Relaxed structures from a DFT study of these cases:
- perovskite SrTiO3 with 5 Sn for Ti in 8 formula units; one quasi-random cell, stress-free
- perovskite SrSnO3; stress-free

They can include metastable forms, forms that only their symmetry keeps from distorting, and reference structures, such as a clean host or a free molecule. Many lattices were held, and may come from another functional. Learned potentials proposed many of the starting structures, and made any amorphous part.

A crystal, started in the perovskite structure (24 O, 5 Sn, 8 Sr and 3 Ti atoms), relaxed in PBEsol with the lattice free:
40
Lattice="7.9871 0.0063 -0.009 0.0064 7.9621 0.0095 -0.009 0.0095 7.98" pbc="T T T"
Sr 3.863 0.016 -0.002
O 5.771 1.645 0.041
O 2.126 5.93 0.005
O 5.888 6.455 0.034
O 2.225 2.183 0.086
Sr 0.162 4.074 0.119
Sr 3.944 4.053 0.179
O 6.141 4.058 1.584
O 0.076 1.895 1.816
O 2.171 0.098 1.927
O 0.084 6.237 1.895
Ti 2.012 1.968 2.023
Sn 5.999 2.063 2.031
Sn 6.011 6.046 2.026
O 1.845 4.094 2.11
O 3.944 5.89 2.123
Ti 2.002 5.96 2.119
O 3.936 2.261 2.238
O 5.86 0.07 2.471
Sr 0.072 0.029 3.914
Sr 3.854 0.014 3.963
O 1.785 1.949 3.964
O 6.225 2.475 4.019
O 6.131 5.629 4.016
O 1.9 6.154 3.981
Sr 0.162 4.064 4.094
Sr 4.038 4.053 4.083
O 6.368 0.067 5.692
O 3.991 1.732 5.758
O 2.258 4.106 5.873
O 3.936 6.316 5.883
Sn 2.004 2.057 6.017
Sn 5.995 2.06 6.02
Sn 5.999 6.04 6.019
O 1.74 0.012 6.127
O 0.076 5.753 6.135
Ti 2.011 6.029 6.111
O 0.015 2.387 6.278
O 5.617 4.055 6.342
Sr 7.966 0.068 7.96

A crystal, started in the perovskite structure (24 O, 5 Sn, 8 Sr and 3 Ti atoms), relaxed in r2SCAN+rVV10 with the lattice free:
40
Lattice="7.9923 0.0131 -0.0172 0.0131 7.9552 0.0136 -0.0173 0.0136 7.9688" pbc="T T T"
Sr 3.897 0.009 0.042
Sr 0.039 0.062 0.023
O 5.798 1.661 0.033
O 2.017 5.97 0.012
O 6.034 6.439 0.031
O 2.217 2.133 0.082
Sr 3.933 4.048 0.136
Sr 0.114 4.082 0.083
O 6.114 4.059 1.609
O 0.071 1.944 1.83
O 2.117 0.096 1.954
Ti 2.013 1.983 2.024
Sn 6.005 2.065 2.021
O 3.953 5.945 1.993
Sn 6.014 6.044 2.02
O 0.08 6.168 2.028
O 1.902 4.087 2.079
Ti 2.014 5.968 2.103
O 3.945 2.205 2.217
O 5.896 0.074 2.427
Sr 0.087 0.035 3.943
O 1.797 2.002 3.963
O 6.206 2.465 4.008
Sr 0.124 4.076 4.032
O 5.992 5.645 4.008
O 2.017 6.113 3.985
Sr 3.923 7.964 4.004
Sr 3.989 4.034 4.053
O 6.28 0.074 5.639
O 3.988 1.799 5.758
O 2.238 4.104 5.923
Sn 2 2.061 6.009
Sn 5.995 2.066 6.005
O 0.069 5.786 6.008
Sn 6.003 6.043 6.007
O 3.943 6.291 5.998
O 1.755 0.024 6.068
Ti 2.006 6.034 6.089
O 0.01 2.329 6.258
O 5.703 4.06 6.362

A crystal, started in the perovskite structure (24 O, 5 Sn, 8 Sr and 3 Ti atoms), relaxed in LDA with the lattice free:
40
Lattice="7.9199 0.0081 -0.0122 0.0081 7.8776 0.013 -0.0122 0.013 7.897" pbc="T T T"
Sr 3.822 0.017 -0.005
O 5.723 1.617 0.038
O 2.102 5.869 0.022
O 5.845 6.397 0.035
O 2.21 2.155 0.086
Sr 0.166 4.036 0.119
Sr 3.904 4.017 0.174
O 6.087 4.016 1.555
O 0.075 1.872 1.796
O 2.146 0.083 1.911
O 0.083 6.161 1.891
Ti 1.993 1.974 2.004
Sn 5.949 2.042 2.006
Sn 5.959 5.982 2.006
O 1.835 4.036 2.09
O 3.912 5.824 2.104
Ti 1.989 5.919 2.075
O 3.903 2.229 2.217
O 5.812 0.07 2.455
Sr 0.077 0.033 3.866
Sr 3.815 0.018 3.914
O 1.768 1.93 3.924
O 6.173 2.463 3.974
Sr 0.164 4.03 4.045
Sr 3.998 4.015 4.038
O 6.072 5.561 3.976
O 1.89 6.086 3.957
O 6.323 0.071 5.624
O 3.955 1.711 5.697
O 2.246 4.066 5.821
O 3.902 6.26 5.833
Sn 1.985 2.039 5.955
Sn 5.943 2.043 5.955
Ti 1.991 5.972 6.024
Sn 5.948 5.981 5.957
O 1.717 0.016 6.064
O 0.074 5.69 6.072
O 0.013 2.37 6.216
O 5.559 4.016 6.281
Sr 7.899 0.072 7.874
